Relaxed structures from a DFT study of As on Al's site in Al7BN8 (Cm)

They can include metastable forms and reference structures, such as a clean host or a free molecule. Learned potentials proposed many of the starting structures, and made any amorphous part.

A periodic cell (Al104AsB15N120, charge -4), relaxed in r2SCAN:
240
Lattice="9.7746 -9.1373 5.2844 -9.7746 -9.1373 -5.2844 4.8652 -9.1373 -10.5552" pbc="T T T"
Al 0.015 -13.716 -13.151
Al 0.07 -22.854 -13.146
N -1.833 -19.738 -13.082
Al -4.83 -16.729 -13.116
N -1.798 -17.01 -12.684
Al -2.384 -15.204 -12.354
N 0.815 -21.327 -12.289
N 0.662 -18.283 -12.284
N -4.246 -15.208 -12.255
N 0.822 -15.238 -12.309
B -2.423 -18.259 -12.17
N 2.967 -21.29 -10.695
N 2.98 -15.234 -10.682
N 3.093 -24.261 -10.597
N -1.93 -18.34 -10.558
Al -0.035 -18.273 -10.584
Al -4.887 -15.218 -10.552
Al 0.094 -15.235 -10.572
Al -0.016 -12.183 -10.563
N -1.912 -12.135 -10.625
Al 0.112 -21.322 -10.538
Al 4.866 -21.305 -10.541
N 3.129 -18.264 -10.548
N -1.774 -15.19 -10.541
N 3.147 -12.211 -10.546
Al 2.477 -19.756 -9.67
N 0.598 -16.775 -9.655
Al 2.478 -16.779 -9.667
Al -2.387 -16.707 -9.668
Al -2.397 -13.716 -9.65
N 0.611 -13.69 -9.652
Al 2.49 -13.687 -9.66
Al 2.501 -10.715 -9.671
N 4.773 -25.971 -9.618
Al 2.487 -22.848 -9.648
N 5.459 -22.781 -9.613
N 0.599 -19.77 -9.646
N 5.486 -19.797 -9.625
N -4.275 -16.726 -9.633
N 5.502 -16.725 -9.633
N -4.276 -13.715 -9.63
N 5.494 -13.75 -9.629
N 0.631 -10.702 -9.645
N 5.512 -10.649 -9.644
Al 0.064 -19.819 -7.869
Al 9.833 -19.818 -7.861
Al 4.96 -16.757 -7.856
Al 0.068 -16.741 -7.879
Al -4.813 -13.692 -7.857
Al 0.073 -13.719 -7.876
Al 4.964 -13.699 -7.855
N -6.768 -10.951 -7.852
Al 0.1 -10.653 -7.875
Al 4.988 -10.66 -7.866
N 3.033 -22.95 -7.806
Al 4.947 -22.838 -7.839
Al 4.948 -19.773 -7.847
N 7.928 -19.849 -7.778
N 3.028 -19.679 -7.838
N 3.042 -16.871 -7.836
N -1.846 -16.622 -7.806
N 7.935 -16.617 -7.794
N 7.927 -13.851 -7.793
N -1.842 -13.828 -7.799
N 3.046 -13.583 -7.816
N 3.061 -10.773 -7.822
Al -4.856 -10.654 -7.827
N -1.797 -10.552 -7.806
N 7.898 -22.529 -7.681
N 2.991 -7.446 -7.678
N 0.655 -21.32 -6.995
Al 2.499 -21.325 -6.998
N 5.683 -21.282 -6.987
B 7.347 -21.282 -6.956
N 10.429 -21.328 -6.994
N 0.805 -18.279 -7.04
B 2.46 -18.31 -7.027
N 5.549 -18.261 -6.987
N 10.593 -18.286 -7.044
Al 7.396 -18.244 -6.953
N -4.054 -15.232 -7.019
B -2.422 -15.226 -7.004
N 0.666 -15.23 -7.011
Al 2.51 -15.238 -7.006
N 5.721 -15.226 -7.011
B 7.371 -15.224 -6.996
N 10.437 -15.232 -7.016
B -7.302 -12.218 -7.033
N -4.225 -12.184 -6.994
Al -2.386 -12.174 -6.993
N 0.842 -12.188 -7.032
B 2.471 -12.171 -7.019
N 5.547 -12.189 -6.99
Al 7.394 -12.198 -6.982
N -3.934 -9.177 -7.033
B -2.376 -9.169 -7.007
N 0.691 -9.153 -7.001
Al 2.524 -9.129 -6.972
N 5.694 -9.145 -6.983
N 12.701 -18.382 -5.498
N 2.977 -18.318 -5.518
N -1.895 -15.227 -5.414
N 7.921 -15.227 -5.4
N -6.801 -12.265 -5.407
N 2.991 -12.178 -5.441
N -6.434 -9.447 -5.447
N -1.814 -9.168 -5.408
N 2.985 -6.087 -5.361
N 3.131 -21.331 -5.275
Al 0.135 -18.275 -5.27
Al 4.88 -18.261 -5.264
Al 9.977 -18.265 -5.252
Al 0.003 -15.234 -5.292
N 3.149 -15.247 -5.28
Al 5.035 -15.243 -5.251
Al 9.843 -15.248 -5.267
Al -4.91 -12.158 -5.28
N -1.723 -12.186 -5.278
Al 0.14 -12.176 -5.281
Al 4.891 -12.201 -5.274
Al -4.687 -9.184 -5.282
Al 0.048 -9.146 -5.287
Al 0.14 -6.093 -5.26
Al 5.006 -21.301 -5.24
N 8.078 -18.27 -5.244
N 8.008 -12.207 -5.24
N 3.143 -9.148 -5.234
Al 5.021 -9.147 -5.24
N 0.617 -19.821 -4.377
Al 2.505 -19.837 -4.381
Al -2.357 -16.782 -4.365
Al 2.53 -16.803 -4.438
N 5.593 -16.774 -4.403
Al 7.448 -16.775 -4.368
N 0.641 -16.725 -4.385
N 10.509 -16.733 -4.364
Al 12.553 -16.716 -4.376
N -4.269 -13.683 -4.373
Al -2.394 -13.661 -4.393
N 0.605 -13.726 -4.385
Al 2.479 -13.73 -4.45
Al 7.39 -13.703 -4.352
Al -2.344 -10.696 -4.37
Al -7.23 -10.618 -4.389
N 0.647 -10.648 -4.354
Al 2.522 -10.64 -4.356
N -4.125 -7.674 -4.383
Al -2.317 -7.617 -4.38
N 0.639 -7.641 -4.354
Al 2.518 -7.644 -4.356
N 0.624 -4.546 -4.356
Al 2.506 -4.538 -4.36
N 5.489 -19.754 -4.334
Al 7.383 -19.734 -4.338
N 5.501 -13.696 -4.341
N 10.378 -13.718 -4.341
N -4.185 -10.732 -4.339
N 5.482 -10.708 -4.335
Al 7.367 -10.739 -4.318
As -7.043 -7.019 -4.09
N 3.234 -17.133 -2.827
N 2.998 -13.671 -2.656
Al -4.863 -7.628 -2.654
N -1.775 -16.832 -2.556
Al 5.009 -16.841 -2.618
Al 9.924 -16.763 -2.604
Al 0.159 -16.735 -2.58
Al 9.841 -13.701 -2.565
Al 0.038 -13.641 -2.605
N -1.854 -13.544 -2.558
Al -4.794 -10.65 -2.597
Al 0.091 -10.653 -2.577
Al 4.966 -10.668 -2.556
Al 0.094 -7.602 -2.576
Al 4.974 -7.628 -2.574
Al 0.076 -4.59 -2.583
N 8 -16.874 -2.532
Al 4.936 -13.766 -2.548
N 7.919 -13.601 -2.503
N -1.809 -10.772 -2.526
N 7.92 -10.814 -2.492
N 3.053 -10.501 -2.504
N 3.057 -7.746 -2.51
N -1.8 -7.491 -2.52
N -1.833 -4.712 -2.534
N 3.054 -4.504 -2.531
Al 2.557 -18.392 -1.731
N 0.693 -18.278 -1.728
N 5.524 -15.299 -1.713
Al 7.37 -15.272 -1.693
B 12.221 -15.268 -1.691
Al -2.361 -15.212 -1.738
N 10.596 -15.219 -1.719
N 0.835 -15.129 -1.746
B 2.324 -14.675 -1.664
B -2.425 -12.172 -1.727
N 0.663 -12.159 -1.707
N 5.697 -12.211 -1.719
B 7.337 -12.216 -1.694
Al 2.505 -12.107 -1.66
Al -2.38 -9.127 -1.723
N 0.847 -9.127 -1.73
B 2.482 -9.123 -1.714
N 5.559 -9.144 -1.713
Al 7.399 -9.141 -1.707
B -2.43 -6.097 -1.742
N 0.679 -6.094 -1.711
Al 2.518 -6.107 -1.694
Al -2.371 -3.068 -1.717
N 0.815 -3.068 -1.746
N 3.036 -14.752 -0.47
N 7.876 -12.207 -0.116
N 3.002 -9.119 -0.111
N 8.052 -15.238 0.021
Al 4.989 -12.214 0.042
Al 9.774 -12.191 0.006
Al 0.136 -9.128 0.021
Al 4.901 -9.147 0.008
N 8.032 -9.143 0.019
Al 0.008 -6.096 0.001
N 3.156 -6.114 0.03
Al 5.031 -6.095 0.025
Al 0.169 -3.059 0.018
Al -0.018 -0.046 -0.034
Al 4.785 -15.315 0.064
Al 0.144 -15.237 0.074
N 3.125 -12.116 0.072
Al 7.363 -13.77 0.912
N 5.503 -13.75 0.924
N 5.517 -10.647 0.915
Al 7.391 -10.647 0.899
Al 2.515 -7.585 0.924
N 5.53 -7.646 0.914
Al 2.513 -4.62 0.916
Al 2.499 -13.678 1.016
Al 2.501 -10.653 0.95
Al 9.871 -10.652 2.695
N 7.946 -10.57 2.725
Al 4.988 -7.608 2.692
B 7.344 -9.217 3.575

A periodic cell (Al104AsB15N120, charge -3, atomic moments summing to 0.6 μB), relaxed in r2SCAN:
240
Lattice="9.7746 -9.1373 5.2844 -9.7746 -9.1373 -5.2844 4.8652 -9.1373 -10.5552" pbc="T T T"
Al 0.022 -13.719 -13.152
Al 0.066 -22.848 -13.142
Al 0.073 -19.782 -13.143
N -1.837 -19.715 -13.065
Al -4.837 -16.736 -13.117
N -1.785 -17.03 -12.684
N 0.822 -21.322 -12.293
N 0.673 -18.28 -12.278
N -4.234 -15.218 -12.259
Al -2.376 -15.218 -12.313
N 0.829 -15.233 -12.3
B -2.418 -18.282 -12.163
N 2.978 -21.293 -10.688
N 2.984 -15.232 -10.678
N 3.077 -24.264 -10.598
Al -0.024 -18.276 -10.573
Al -4.888 -15.22 -10.554
Al 0.105 -15.233 -10.559
N -1.913 -12.152 -10.648
Al -0.019 -12.184 -10.569
Al 0.122 -21.316 -10.538
N -1.92 -18.339 -10.545
N 3.137 -18.266 -10.539
N -1.765 -15.2 -10.526
N 3.14 -12.204 -10.548
Al 2.493 -19.755 -9.655
Al 2.484 -16.781 -9.659
Al -2.388 -16.713 -9.653
Al 2.49 -13.682 -9.659
Al 2.479 -10.713 -9.671
N 4.756 -25.972 -9.62
Al 2.484 -22.847 -9.648
N 5.487 -22.821 -9.637
N 0.615 -19.771 -9.637
N 5.488 -19.818 -9.634
N 0.604 -16.775 -9.646
N -4.274 -16.724 -9.632
N 5.5 -16.724 -9.638
N -4.276 -13.717 -9.631
Al -2.396 -13.72 -9.649
N 0.611 -13.684 -9.649
N 5.5 -13.735 -9.637
N 0.606 -10.7 -9.642
N 5.501 -10.636 -9.641
Al 4.962 -22.852 -7.858
Al 0.077 -19.812 -7.862
Al 4.958 -19.778 -7.853
Al 9.824 -19.821 -7.864
Al 4.963 -16.757 -7.859
Al 0.071 -16.737 -7.871
Al -4.807 -13.682 -7.857
Al 0.074 -13.712 -7.873
Al 4.964 -13.69 -7.861
Al -4.817 -10.65 -7.853
Al 4.971 -10.654 -7.862
Al 0.083 -10.645 -7.869
N 3.044 -22.941 -7.807
N 7.918 -19.878 -7.795
N 3.038 -19.659 -7.804
N 3.043 -16.872 -7.817
N -1.845 -16.618 -7.796
N 7.925 -16.616 -7.803
N -1.843 -13.821 -7.8
N 7.924 -13.838 -7.797
N 3.045 -13.578 -7.819
N -6.733 -10.783 -7.822
N 3.046 -10.766 -7.823
N -1.825 -10.533 -7.809
N 7.899 -22.584 -7.722
N 2.986 -7.443 -7.668
N 0.669 -21.314 -6.99
Al 2.513 -21.318 -6.985
N 5.692 -21.297 -7.003
B 7.342 -21.301 -6.985
N 10.424 -21.33 -6.999
N 0.822 -18.27 -7.023
B 2.461 -18.277 -7.008
N 5.551 -18.262 -6.991
Al 7.399 -18.255 -6.97
N 10.566 -18.286 -7.045
N -4.057 -15.223 -7.019
B -2.423 -15.223 -7.002
N 0.663 -15.225 -7.008
Al 2.505 -15.227 -7.007
N 5.717 -15.225 -7.016
B 7.36 -15.227 -7
N 10.419 -15.229 -7.015
B -7.304 -12.163 -6.997
N -4.22 -12.17 -6.997
Al -2.38 -12.168 -6.992
N 0.832 -12.18 -7.029
B 2.464 -12.165 -7.017
N 5.546 -12.182 -6.996
Al 7.391 -12.19 -6.977
N -4.009 -9.135 -7.036
B -2.394 -9.136 -7.013
N 0.676 -9.148 -6.996
Al 2.51 -9.126 -6.964
N 5.697 -9.148 -6.979
N 12.674 -18.378 -5.499
N 2.989 -18.27 -5.42
N -1.903 -15.224 -5.409
N 7.906 -15.236 -5.4
N -6.787 -12.183 -5.402
N 2.99 -12.168 -5.442
N -1.846 -9.154 -5.417
N 2.984 -6.077 -5.353
N 3.14 -21.31 -5.254
Al 5.018 -21.306 -5.252
Al 0.131 -18.272 -5.265
Al 4.892 -18.265 -5.274
N 8.058 -18.26 -5.251
Al 9.963 -18.259 -5.251
Al -0.003 -15.226 -5.291
N 3.147 -15.225 -5.289
Al 5.028 -15.229 -5.258
Al 9.833 -15.247 -5.266
Al -4.891 -12.162 -5.28
N -1.733 -12.178 -5.273
Al 0.136 -12.178 -5.272
Al 4.892 -12.193 -5.279
N -6.524 -9.221 -5.331
Al -4.709 -9.143 -5.267
Al 0.031 -9.142 -5.284
Al 0.15 -6.087 -5.25
N 8.019 -12.197 -5.243
N 3.141 -9.145 -5.23
Al 5.019 -9.146 -5.237
N 0.622 -19.818 -4.37
Al 2.504 -19.819 -4.367
N 5.507 -19.757 -4.352
Al 7.395 -19.741 -4.358
Al -2.38 -16.783 -4.372
N 5.527 -16.771 -4.364
Al 7.412 -16.777 -4.361
N 0.619 -16.722 -4.378
Al 2.503 -16.715 -4.389
N 10.494 -16.729 -4.359
Al 12.533 -16.713 -4.37
N -4.268 -13.675 -4.371
Al -2.386 -13.659 -4.382
N 0.614 -13.728 -4.382
Al 2.495 -13.716 -4.434
N 5.524 -13.688 -4.362
Al 7.405 -13.696 -4.361
N -4.221 -10.702 -4.355
Al -2.359 -10.687 -4.372
Al -7.251 -10.563 -4.363
N 0.636 -10.643 -4.357
Al 2.514 -10.637 -4.355
N -4.136 -7.642 -4.378
Al -2.317 -7.6 -4.375
N 0.636 -7.642 -4.353
Al 2.516 -7.643 -4.353
N 0.631 -4.535 -4.35
Al 2.51 -4.523 -4.353
N 10.376 -13.717 -4.344
N 5.486 -10.706 -4.335
Al 7.37 -10.737 -4.311
As -7.052 -7.097 -4.068
N 3.051 -13.745 -2.656
N -1.834 -16.86 -2.55
Al 0.08 -16.752 -2.587
Al 9.917 -16.759 -2.599
Al 4.977 -16.737 -2.576
N 3.063 -16.629 -2.588
Al 0.077 -13.693 -2.59
Al 4.963 -13.736 -2.575
Al 9.854 -13.692 -2.566
N -1.839 -13.556 -2.554
Al 0.095 -10.675 -2.578
Al 4.958 -10.664 -2.56
Al -4.846 -7.618 -2.631
Al 0.1 -7.602 -2.574
Al 4.971 -7.624 -2.573
Al 0.085 -4.576 -2.578
N 7.981 -16.874 -2.53
N 7.938 -13.586 -2.512
N -1.813 -10.776 -2.53
N 7.932 -10.807 -2.488
N 3.047 -10.527 -2.505
N 3.057 -7.735 -2.51
N -1.8 -7.49 -2.517
N -1.824 -4.703 -2.528
N 3.055 -4.438 -2.513
N 0.817 -15.219 -1.76
B 2.476 -15.14 -1.804
N 0.67 -18.268 -1.728
Al 2.521 -18.232 -1.682
B 12.217 -15.27 -1.683
Al -2.38 -15.211 -1.737
N 5.577 -15.24 -1.707
Al 7.408 -15.245 -1.694
N 10.592 -15.215 -1.715
B -2.413 -12.174 -1.728
N 0.673 -12.186 -1.717
Al 2.516 -12.194 -1.697
N 5.716 -12.196 -1.726
B 7.351 -12.2 -1.7
Al -2.368 -9.13 -1.716
N 0.844 -9.137 -1.734
B 2.472 -9.14 -1.711
N 5.556 -9.141 -1.715
Al 7.396 -9.14 -1.706
B -2.42 -6.096 -1.732
N 0.683 -6.086 -1.714
Al 2.522 -6.083 -1.699
Al -2.377 -3.061 -1.719
N 0.835 -3.041 -1.741
N 3.066 -14.957 -0.458
N 7.882 -12.198 -0.115
N 2.994 -9.131 -0.115
Al 0.122 -15.256 0.034
N 8.062 -15.226 0.028
Al 0.014 -12.194 0.003
N 3.137 -12.165 0.039
Al 5.006 -12.207 0.028
Al 9.778 -12.185 0.007
Al 0.144 -9.137 0.021
Al 4.892 -9.145 0.002
N 8.028 -9.141 0.02
Al 0.013 -6.091 -0.001
N 3.151 -6.087 0.027
Al 5.026 -6.087 0.022
Al 0.157 -3.044 0.021
Al 4.848 -15.278 0.052
Al 7.382 -13.755 0.917
Al 2.522 -13.72 0.937
N 5.517 -13.736 0.925
Al 2.505 -10.69 0.924
N 5.51 -10.644 0.912
Al 7.387 -10.644 0.9
Al 2.514 -7.579 0.913
N 5.511 -7.641 0.908
Al 2.516 -4.588 0.912
N 7.938 -10.567 2.724
Al 9.862 -10.643 2.695
Al 4.976 -7.605 2.689
B 7.324 -9.198 3.564
Al 9.719 -9.184 5.25

A periodic cell (Al104AsB15N120, charge -1, atomic moments summing to 0.6 μB), relaxed in r2SCAN:
240
Lattice="9.7746 -9.1373 5.2844 -9.7746 -9.1373 -5.2844 4.8652 -9.1373 -10.5552" pbc="T T T"
Al 0.058 -22.858 -13.139
Al 0.056 -19.801 -13.135
N -1.85 -19.723 -13.058
Al 0.041 -16.798 -13.109
Al -4.826 -16.744 -13.098
Al 0.042 -13.691 -13.135
N -1.843 -17.041 -12.766
N 0.812 -21.331 -12.291
N 0.657 -18.304 -12.254
N -4.244 -15.224 -12.262
Al -2.394 -15.232 -12.305
N 0.795 -15.236 -12.295
B -2.421 -18.312 -12.164
N 2.972 -21.323 -10.684
N 2.963 -15.23 -10.684
N -1.915 -12.165 -10.66
N -1.926 -18.34 -10.565
Al -4.893 -15.226 -10.55
Al -0.018 -12.176 -10.56
N 3.132 -24.369 -10.543
Al 0.119 -21.33 -10.535
Al -0.03 -18.297 -10.542
N 3.125 -18.277 -10.537
N -1.778 -15.218 -10.533
Al 0.094 -15.232 -10.541
N 3.133 -12.179 -10.542
Al 2.474 -16.786 -9.657
Al 2.481 -13.67 -9.659
Al 2.501 -10.684 -9.654
N 5.502 -25.869 -9.615
Al 2.496 -22.877 -9.648
N 5.478 -22.806 -9.639
N 0.611 -19.789 -9.629
Al 2.488 -19.771 -9.649
N 5.483 -19.818 -9.638
N 0.593 -16.783 -9.645
N -4.286 -16.73 -9.633
Al -2.402 -16.723 -9.645
N 5.485 -16.725 -9.641
N -4.286 -13.723 -9.636
Al -2.404 -13.729 -9.65
N 0.6 -13.68 -9.649
N 5.486 -13.732 -9.641
N 0.617 -10.678 -9.645
N 5.494 -10.624 -9.627
Al 4.958 -22.855 -7.857
Al 0.063 -19.821 -7.857
Al 4.95 -19.788 -7.859
Al 9.832 -19.806 -7.855
Al 4.943 -16.765 -7.865
Al 0.057 -16.743 -7.867
Al 9.835 -16.742 -7.855
Al -4.823 -13.686 -7.86
Al 0.059 -13.712 -7.872
Al 4.946 -13.698 -7.865
Al -4.835 -10.659 -7.857
Al 0.067 -10.642 -7.87
N 3.033 -22.973 -7.801
N 7.92 -19.897 -7.799
N 3.031 -19.678 -7.806
N 3.025 -16.881 -7.817
N -1.86 -16.624 -7.794
N 7.916 -16.627 -7.801
N -1.858 -13.824 -7.801
N 7.915 -13.849 -7.796
N 3.029 -13.581 -7.819
N -6.749 -10.79 -7.828
N 3.035 -10.784 -7.811
Al 4.957 -10.673 -7.849
N -1.849 -10.528 -7.807
N 3.036 -7.496 -7.8
N 7.911 -22.635 -7.748
N 0.653 -21.328 -6.99
Al 2.495 -21.325 -6.987
N 5.695 -21.312 -7.01
B 7.349 -21.321 -6.994
N 10.426 -21.316 -6.991
N 0.808 -18.28 -7.026
B 2.445 -18.283 -7.008
N 5.535 -18.272 -7
Al 7.376 -18.27 -6.981
N 10.593 -18.272 -7.009
N -4.073 -15.224 -7.02
B -2.441 -15.227 -7.002
N 0.646 -15.227 -7.013
Al 2.487 -15.23 -7.011
N 5.701 -15.234 -7.026
B 7.337 -15.232 -7.007
N 10.426 -15.232 -6.992
B -7.322 -12.173 -7.005
N -4.238 -12.173 -6.998
Al -2.397 -12.173 -6.99
N 0.813 -12.177 -7.034
B 2.45 -12.169 -7.015
N 5.537 -12.194 -6.996
Al 7.38 -12.205 -6.972
N 5.682 -9.158 -6.978
N -4.054 -9.129 -7.026
B -2.438 -9.133 -7.006
N 0.657 -9.137 -6.995
Al 2.498 -9.143 -6.982
N 2.971 -18.28 -5.425
N 12.775 -18.261 -5.393
N -1.916 -15.225 -5.405
N 7.869 -15.237 -5.401
N -6.8 -12.194 -5.405
N 2.972 -12.168 -5.439
N -1.907 -9.131 -5.402
N 2.977 -6.091 -5.398
N 3.129 -21.323 -5.263
Al 5.007 -21.315 -5.256
Al 0.119 -18.277 -5.269
Al 4.872 -18.273 -5.286
N 8.018 -18.271 -5.255
Al 9.893 -18.272 -5.255
Al -0.017 -15.227 -5.298
N 3.129 -15.226 -5.292
Al 5.007 -15.232 -5.27
Al 9.766 -15.232 -5.275
Al -4.903 -12.169 -5.28
N -1.757 -12.176 -5.267
Al 0.116 -12.173 -5.279
Al 4.873 -12.193 -5.285
N -6.594 -9.225 -5.327
Al -9.723 -9.127 -5.286
Al -4.768 -9.142 -5.264
Al -0.011 -9.132 -5.28
N 3.123 -9.136 -5.251
Al 0.118 -6.092 -5.256
N 8.017 -12.204 -5.242
Al 5 -9.149 -5.234
N 0.605 -19.823 -4.367
Al 2.488 -19.831 -4.377
N 5.486 -19.764 -4.355
Al 7.368 -19.757 -4.361
Al -2.395 -16.784 -4.376
N 5.502 -16.778 -4.374
Al 7.379 -16.783 -4.367
N 0.604 -16.725 -4.385
Al 2.487 -16.72 -4.403
N 10.389 -16.728 -4.355
Al 12.267 -16.719 -4.363
N -4.279 -13.676 -4.365
Al -2.398 -13.665 -4.378
N 0.598 -13.723 -4.394
Al 2.478 -13.718 -4.436
N 5.505 -13.689 -4.374
Al 7.379 -13.693 -4.363
N 10.388 -13.739 -4.351
N -4.258 -10.689 -4.353
Al -2.391 -10.688 -4.37
Al -7.258 -10.607 -4.355
N 0.608 -10.634 -4.367
Al 2.489 -10.629 -4.37
N -4.296 -7.585 -4.354
Al -2.413 -7.583 -4.368
N 0.609 -7.638 -4.358
Al 2.49 -7.644 -4.364
N 0.61 -4.545 -4.358
Al 2.492 -4.535 -4.367
N 5.475 -10.708 -4.34
Al 7.359 -10.74 -4.318
As -7.222 -7.265 -4.143
Al 0.078 -16.752 -2.602
Al 9.847 -16.763 -2.577
Al 4.952 -16.741 -2.597
N 3.043 -16.628 -2.594
N 3.036 -13.761 -2.645
Al 0.063 -13.679 -2.614
Al 4.948 -13.716 -2.603
Al 9.843 -13.7 -2.575
Al 0.075 -10.67 -2.586
Al 4.942 -10.656 -2.566
Al 0.065 -7.601 -2.582
Al 4.953 -7.624 -2.574
Al 0.069 -4.577 -2.581
N -1.842 -16.877 -2.535
N 7.934 -16.874 -2.524
N -1.85 -13.575 -2.534
N 7.928 -13.589 -2.517
N -1.837 -10.788 -2.529
N 7.918 -10.81 -2.49
N 3.028 -10.525 -2.519
N 3.037 -7.735 -2.521
N -1.852 -7.492 -2.526
N -1.85 -4.695 -2.527
N 3.036 -4.446 -2.525
N 0.799 -15.206 -1.792
B 2.468 -15.146 -1.829
N 0.667 -18.256 -1.728
Al 2.512 -18.247 -1.714
Al -2.372 -15.228 -1.715
N 5.553 -15.229 -1.743
Al 7.386 -15.233 -1.704
N 10.594 -15.231 -1.728
B 12.225 -15.225 -1.71
B -2.427 -12.188 -1.726
N 0.659 -12.182 -1.729
Al 2.501 -12.187 -1.709
N 5.7 -12.192 -1.73
B 7.335 -12.187 -1.704
Al -2.377 -9.148 -1.707
N 0.819 -9.133 -1.742
B 2.453 -9.139 -1.723
N 5.539 -9.14 -1.714
Al 7.38 -9.143 -1.702
B -2.439 -6.093 -1.724
N 0.657 -6.09 -1.719
Al 2.499 -6.089 -1.704
Al -2.376 -3.04 -1.71
N 0.819 -3.04 -1.741
N 2.992 -15.037 -0.425
N 7.86 -12.194 -0.109
N 2.981 -9.135 -0.123
Al 0.143 -15.192 -0.017
Al 4.851 -15.23 -0.038
N 8.015 -15.232 0.027
Al 0.009 -12.178 -0.009
N 3.125 -12.179 0.027
Al 4.995 -12.193 0.026
Al 9.76 -12.189 0.009
Al 0.135 -9.136 0.018
Al 4.879 -9.142 0.004
N 8.017 -9.141 0.024
Al -0.003 -6.09 -0.003
N 3.137 -6.095 0.021
Al 5.013 -6.089 0.022
Al 0.148 -3.036 0.023
Al 2.506 -13.72 0.925
N 5.481 -13.744 0.92
Al 7.364 -13.746 0.918
Al 2.5 -10.695 0.915
N 5.502 -10.64 0.92
Al 7.381 -10.633 0.915
Al 2.501 -7.585 0.91
N 5.499 -7.64 0.919
Al 2.502 -4.601 0.91
Al 9.857 -10.637 2.702
N 7.938 -10.529 2.757
B 7.362 -9.129 3.554
